Relaxed structures from a DFT study of these cases:
- a 2-atom Rh cluster on monolayer MoSe2
- a single Rh adatom on monolayer MoSe2
- a 3-atom Rh cluster on monolayer MoSe2
- a 4-atom Rh cluster on monolayer MoSe2
- a 5-atom Rh cluster on monolayer MoSe2
- a 6-atom Rh cluster on monolayer MoSe2

They can include metastable forms and reference structures, such as a clean host or a free molecule. Learned potentials proposed many of the starting structures, and made any amorphous part.

A slab (Mo16Rh5Se32, net moment 1 μB), relaxed in rev-vdW-DF2:
53
Lattice="13.2148 0 0 6.6074 11.4444 0 0 0 21.7994" pbc="T T F"
Se 3.27 3.841 1.945
Se 6.642 3.841 1.945
Se 1.642 0.943 1.975
Se 4.956 0.931 2.012
Se 8.269 0.943 1.975
Se 11.563 0.954 1.952
Se 9.919 3.829 1.973
Se 13.207 3.829 1.973
Se 4.956 6.668 1.988
Se 8.262 6.686 1.993
Se 11.563 6.694 2
Se 14.864 6.686 1.993
Se 6.606 9.511 1.977
Se 9.908 9.524 2.009
Se 13.218 9.524 2.009
Se 16.52 9.511 1.977
Mo 4.956 2.949 3.585
Mo 8.27 2.863 3.642
Mo 11.563 2.859 3.643
Mo 14.856 2.863 3.642
Mo 16.539 11.427 3.63
Mo 19.802 11.427 3.63
Mo 6.614 5.722 3.658
Mo 9.911 5.729 3.663
Mo 13.215 5.729 3.663
Mo 16.512 5.722 3.658
Mo 4.956 8.573 3.661
Mo 8.241 8.584 3.676
Mo 11.563 8.585 3.697
Mo 14.885 8.584 3.676
Mo 9.838 11.412 3.662
Mo 13.288 11.412 3.662
Se 4.956 1.024 5.113
Se 11.563 0.948 5.31
Se 3.301 3.788 5.342
Se 6.61 3.788 5.342
Se 9.919 3.819 5.322
Se 13.207 3.819 5.322
Se 4.956 6.668 5.335
Se 8.251 6.667 5.341
Se 11.563 6.657 5.348
Se 14.875 6.667 5.341
Se 6.591 9.54 5.335
Se 16.535 9.54 5.335
Se 1.504 1.014 5.397
Se 8.407 1.014 5.397
Se 9.897 9.491 5.404
Se 13.229 9.491 5.404
Rh 3.424 0.227 6.632
Rh 6.487 0.227 6.632
Rh 3.754 2.614 7.46
Rh 6.156 2.613 7.459
Rh 4.956 0.762 8.672

A slab (Mo16Rh6Se32, net moment 4 μB), relaxed in r2SCAN+rVV10:
54
Lattice="13.2152 0 0 6.6076 11.4447 0 0 0 21.8" pbc="T T F"
Se 1.638 0.907 1.972
Se 8.25 0.947 1.97
Se 11.574 0.949 1.969
Se 4.946 0.981 2.039
Se 3.3 3.773 1.997
Se 6.601 3.788 1.994
Se 9.91 3.827 1.969
Se 13.195 3.834 1.993
Se 4.995 6.694 1.998
Se 8.307 6.687 1.974
Se 11.591 6.671 2.039
Se 14.832 6.701 1.998
Se 6.59 9.516 2.038
Se 9.912 9.537 2.012
Se 16.545 9.545 1.993
Se 13.182 9.573 1.973
Mo 9.918 0.026 3.627
Mo 8.281 2.841 3.627
Mo 14.814 2.802 3.623
Mo 11.536 2.853 3.626
Mo 3.304 5.723 3.591
Mo 6.685 5.705 3.625
Mo 14.842 8.662 3.624
Mo 3.282 0 3.669
Mo 6.615 0.013 3.661
Mo 13.201 0 3.661
Mo 4.969 2.876 3.686
Mo 9.919 5.71 3.661
Mo 13.22 5.702 3.687
Mo 8.271 8.563 3.669
Mo 11.575 8.603 3.67
Mo 18.15 8.589 3.686
Se 1.638 0.938 5.322
Se 8.268 0.969 5.303
Se 11.546 0.953 5.302
Se 9.921 3.8 5.303
Se 3.131 3.863 5.266
Se 5.001 6.5 5.269
Se 8.281 6.672 5.323
Se 14.995 6.803 5.267
Se 9.912 9.537 5.324
Se 13.209 9.559 5.324
Se 4.946 0.928 5.377
Se 13.18 3.679 5.36
Se 6.742 3.85 5.362
Se 11.547 6.696 5.376
Se 6.634 9.541 5.373
Se 16.421 9.636 5.361
Rh 4.855 3.1 6.583
Rh 13.472 5.684 6.585
Rh 18.012 8.378 6.585
Rh 15.732 4.524 7.448
Rh 15.873 7.012 7.448
Rh 4.741 5.641 7.451

A slab (Mo16Rh6Se32, net moment 4 μB), relaxed in r2SCAN+rVV10:
54
Lattice="13.2152 0 0 6.6076 11.4447 0 0 0 21.8" pbc="T T F"
Se 1.655 0.948 1.962
Se 4.953 0.947 1.962
Se 8.262 0.968 2.018
Se 11.56 0.968 2.018
Se 3.304 3.814 1.959
Se 6.623 3.813 2.01
Se 13.2 3.812 2.01
Se 4.964 6.678 1.973
Se 8.279 6.665 2.021
Se 11.544 6.665 2.021
Se 14.858 6.678 1.973
Se 6.614 9.538 1.973
Se 9.912 9.539 1.97
Se 13.209 9.538 1.973
Se 16.519 9.552 1.978
Se 9.912 3.811 2.115
Mo 0.023 0 3.634
Mo 3.304 0.001 3.634
Mo 6.584 0 3.634
Mo 1.666 2.84 3.621
Mo 4.942 2.84 3.621
Mo 3.304 5.723 3.624
Mo 8.274 8.601 3.636
Mo 11.549 8.601 3.637
Mo 14.867 8.587 3.631
Mo 18.171 8.588 3.631
Mo 8.189 2.82 3.707
Mo 11.633 2.82 3.707
Mo 6.595 5.736 3.66
Mo 13.227 5.736 3.66
Mo 9.912 5.788 3.718
Mo 16.519 11.432 3.669
Se 1.663 0.952 5.296
Se 4.944 0.952 5.296
Se 3.304 3.808 5.274
Se 9.912 3.8 5.251
Se 4.926 6.694 5.293
Se 14.897 6.694 5.293
Se 6.614 9.54 5.286
Se 13.209 9.54 5.286
Se 16.519 9.508 5.301
Se 9.911 9.552 5.302
Se 8.232 0.82 5.394
Se 11.59 0.82 5.394
Se 6.475 3.865 5.36
Se 13.347 3.865 5.36
Se 8.156 6.757 5.394
Se 11.666 6.756 5.394
Rh 8.265 2.888 6.623
Rh 11.559 2.888 6.622
Rh 9.912 5.662 6.627
Rh 9.912 2.244 8.438
Rh 8.701 4.469 8.578
Rh 11.12 4.468 8.579

A slab (Mo16Rh6Se32, net moment 4 μB), relaxed in PBEsol:
54
Lattice="13.0708 0 0 6.5354 11.3196 0 0 0 21.5617" pbc="T T F"
Se 1.62 0.893 1.923
Se 8.158 0.937 1.92
Se 11.448 0.937 1.92
Se 6.525 3.745 1.946
Se 9.802 3.786 1.92
Se 13.051 3.796 1.946
Se 8.219 6.615 1.923
Se 16.368 9.438 1.946
Se 13.035 9.47 1.923
Se 4.892 0.974 1.994
Se 3.266 3.727 1.955
Se 4.943 6.625 1.956
Se 11.468 6.596 1.994
Se 14.665 6.628 1.956
Se 6.514 9.41 1.994
Se 9.803 9.433 1.965
Mo 3.245 0.002 3.629
Mo 6.542 0.014 3.62
Mo 9.81 0.028 3.584
Mo 13.055 -0.001 3.62
Mo 8.19 2.811 3.584
Mo 11.41 2.822 3.583
Mo 14.649 2.767 3.581
Mo 6.617 5.644 3.582
Mo 9.812 5.647 3.62
Mo 3.268 5.66 3.553
Mo 8.179 8.469 3.629
Mo 11.45 8.508 3.629
Mo 14.678 8.569 3.581
Mo 4.919 2.845 3.654
Mo 13.075 5.637 3.654
Mo 17.951 8.498 3.654
Se 3.082 3.823 5.229
Se 4.951 6.416 5.231
Se 14.842 6.739 5.23
Se 1.619 0.927 5.29
Se 4.893 0.908 5.348
Se 11.418 0.943 5.268
Se 8.178 0.961 5.268
Se 13.034 3.627 5.327
Se 6.68 3.814 5.328
Se 9.814 3.757 5.268
Se 8.191 6.599 5.291
Se 11.411 6.628 5.347
Se 6.57 9.443 5.346
Se 9.803 9.433 5.29
Se 13.064 9.454 5.291
Se 16.23 9.538 5.328
Rh 4.803 3.059 6.539
Rh 13.32 5.629 6.54
Rh 17.822 8.29 6.54
Rh 15.558 4.461 7.401
Rh 4.699 5.584 7.403
Rh 15.691 6.939 7.402

A slab (Mo16Rh6Se32, net moment 4 μB), relaxed in rev-vdW-DF2:
54
Lattice="13.2148 0 0 6.6074 11.4444 0 0 0 21.7994" pbc="T T F"
Se 8.249 0.947 1.948
Se 11.574 0.948 1.948
Se 9.91 3.827 1.948
Se 1.638 0.907 1.953
Se 4.945 0.984 2.025
Se 3.299 3.773 1.989
Se 6.598 3.789 1.978
Se 13.197 3.836 1.978
Se 4.995 6.693 1.989
Se 8.306 6.687 1.953
Se 11.594 6.67 2.025
Se 14.832 6.701 1.989
Se 6.586 9.513 2.025
Se 9.912 9.537 1.995
Se 16.545 9.542 1.978
Se 13.181 9.572 1.953
Mo 9.917 0.029 3.622
Mo 8.282 2.841 3.622
Mo 14.811 2.797 3.624
Mo 11.535 2.852 3.621
Mo 3.304 5.722 3.599
Mo 6.69 5.706 3.625
Mo 14.839 8.664 3.624
Mo 3.28 0.001 3.668
Mo 6.615 0.013 3.658
Mo 13.2 0 3.658
Mo 4.972 2.877 3.694
Mo 9.918 5.709 3.658
Mo 13.22 5.7 3.694
Mo 8.27 8.562 3.668
Mo 11.576 8.603 3.668
Mo 18.148 8.59 3.694
Se 1.637 0.935 5.34
Se 8.267 0.971 5.315
Se 11.544 0.952 5.315
Se 9.923 3.799 5.315
Se 3.118 3.864 5.284
Se 5.005 6.49 5.285
Se 8.284 6.673 5.34
Se 15.002 6.812 5.285
Se 9.911 9.537 5.339
Se 13.206 9.56 5.34
Se 4.947 0.92 5.393
Se 13.174 3.671 5.374
Se 6.752 3.851 5.375
Se 11.539 6.699 5.393
Se 6.64 9.546 5.392
Se 16.414 9.644 5.374
Rh 4.858 3.096 6.611
Rh 13.468 5.687 6.611
Rh 18.014 8.382 6.611
Rh 15.73 4.512 7.488
Rh 4.749 5.644 7.489
Rh 15.866 7.014 7.489

A slab (Mo16Rh6Se32, net moment 2 μB), relaxed in PBEsol:
54
Lattice="13.0708 0 0 6.5354 11.3196 0 0 0 21.5617" pbc="T T F"
Se 1.637 0.944 1.917
Se 4.899 0.944 1.917
Se 3.268 3.767 1.927
Se 4.912 6.594 1.932
Se 14.695 6.594 1.932
Se 6.535 9.438 1.92
Se 9.803 9.441 1.912
Se 13.071 9.438 1.92
Se 16.338 9.441 1.928
Se 8.175 0.961 1.967
Se 11.431 0.961 1.967
Se 6.554 3.764 1.973
Se 13.052 3.764 1.973
Se 8.179 6.595 1.965
Se 11.427 6.595 1.965
Se 9.803 3.779 2.075
Mo 0.023 0.005 3.589
Mo 3.268 0.002 3.591
Mo 6.512 0.005 3.589
Mo 1.642 2.806 3.594
Mo 4.894 2.806 3.594
Mo 3.268 5.656 3.591
Mo 6.527 5.664 3.626
Mo 13.079 5.664 3.626
Mo 4.904 8.489 3.588
Mo 8.183 8.513 3.584
Mo 11.423 8.513 3.585
Mo 14.702 8.489 3.588
Mo 16.338 11.308 3.622
Mo 8.1 2.782 3.674
Mo 11.506 2.782 3.674
Mo 9.803 5.759 3.667
Se 9.803 3.79 5.163
Se 6.543 9.438 5.245
Se 13.063 9.438 5.245
Se 1.645 0.934 5.266
Se 4.89 0.934 5.266
Se 3.268 3.764 5.252
Se 4.873 6.618 5.263
Se 14.733 6.618 5.264
Se 9.803 9.447 5.26
Se 16.338 9.398 5.261
Se 8.147 0.787 5.366
Se 11.459 0.787 5.366
Se 6.412 3.817 5.358
Se 13.195 3.817 5.358
Se 8.055 6.705 5.354
Se 11.551 6.705 5.354
Rh 8.234 2.837 6.584
Rh 11.373 2.837 6.584
Rh 9.803 5.636 6.575
Rh 9.803 2.257 8.506
Rh 8.616 4.444 8.492
Rh 10.99 4.444 8.491

A slab (Mo16Rh6Se32, net moment 2 μB), relaxed in rev-vdW-DF2:
54
Lattice="13.2148 0 0 6.6074 11.4444 0 0 0 21.7994" pbc="T T F"
Se 1.655 0.954 1.949
Se 4.952 0.954 1.949
Se 9.911 9.545 1.944
Se 8.264 0.97 1.999
Se 11.558 0.97 1.998
Se 3.304 3.809 1.958
Se 6.624 3.805 2.003
Se 13.198 3.805 2.003
Se 4.964 6.668 1.963
Se 8.269 6.67 1.994
Se 11.553 6.67 1.995
Se 14.858 6.668 1.963
Se 6.608 9.541 1.952
Se 13.214 9.541 1.952
Se 16.518 9.546 1.962
Se 9.911 3.82 2.101
Mo 0.024 0.003 3.629
Mo 3.304 0.001 3.632
Mo 6.583 0.003 3.63
Mo 1.661 2.838 3.634
Mo 4.946 2.838 3.635
Mo 3.304 5.718 3.632
Mo 4.958 8.583 3.63
Mo 8.272 8.607 3.626
Mo 11.55 8.607 3.626
Mo 14.864 8.583 3.63
Mo 8.191 2.814 3.712
Mo 11.632 2.814 3.712
Mo 6.599 5.727 3.664
Mo 13.223 5.727 3.664
Mo 9.911 5.82 3.705
Mo 16.518 11.434 3.663
Se 9.911 3.831 5.215
Se 1.663 0.945 5.316
Se 4.944 0.945 5.316
Se 3.304 3.806 5.303
Se 4.928 6.69 5.313
Se 14.894 6.69 5.313
Se 6.616 9.542 5.297
Se 13.206 9.542 5.297
Se 16.518 9.503 5.312
Se 9.911 9.55 5.311
Se 8.236 0.802 5.412
Se 11.586 0.802 5.412
Se 6.488 3.857 5.404
Se 13.335 3.857 5.404
Se 8.149 6.774 5.4
Se 11.674 6.773 5.4
Rh 9.911 5.691 6.647
Rh 8.33 2.869 6.655
Rh 11.492 2.868 6.655
Rh 9.911 2.278 8.594
Rh 8.712 4.489 8.58
Rh 11.11 4.489 8.58
